Relaxed crystal structures

RbCaCl2F (P4/mmm), relaxed in r2SCAN:
{"group": "P4/mmm", "cell": {"a": 5.486, "c": 4.348}, "sites": [["Rb", "1a", 0, 0, 0], ["Ca", "1d", 0.5, 0.5, 0.5], ["Cl", "2e", 0, 0.5, 0.5], ["F", "1c", 0.5, 0.5, 0]]}

Li2CaBeF6 (Cmc21), relaxed in r2SCAN:
{"group": "Cmc2_1", "cell": {"a": 7.769, "b": 10.39, "c": 5.226}, "sites": [["Ca", "4a", 0, 0.12, 0.23], ["Li", "8b", 0.3089, 0.0797, 0.8028], ["Be", "4a", 0, 0.3095, 0.7667], ["F", "8b", 0.1739, 0.98, 0.027], ["F", "8b", 0.1559, 0.2384, 0.8891], ["F", "4a", 0, 0.303, 0.463], ["F", "4a", 0, 0.4532, 0.8287]]}

LiCaF3 (Cmcm), relaxed in r2SCAN:
{"group": "Cmcm", "cell": {"a": 3.187, "b": 9.587, "c": 7.107}, "sites": [["Ca", "4c", 0, 0.2575, 0.25], ["Li", "4a", 0, 0, 0], ["F", "4c", 0, 0.9261, 0.25], ["F", "8f", 0, 0.6431, 0.06]]}

Li2SrCaF6 (P21/m), relaxed in r2SCAN:
{"group": "P2_1/m", "cell": {"a": 5.754, "b": 7.512, "c": 5.29, "beta": 90.18}, "sites": [["Ca", "2e", 0.0819, 0.25, 0.9796], ["Sr", "2e", 0.5803, 0.25, 0.5176], ["Li", "2c", 0, 0, 0.5], ["Li", "2b", 0.5, 0, 0], ["F", "2e", 0.4651, 0.25, 0.0764], ["F", "2e", 0.9891, 0.25, 0.3972], ["F", "4f", 0.2993, 0.0445, 0.6969], ["F", "4f", 0.8146, 0.0515, 0.8138]]}
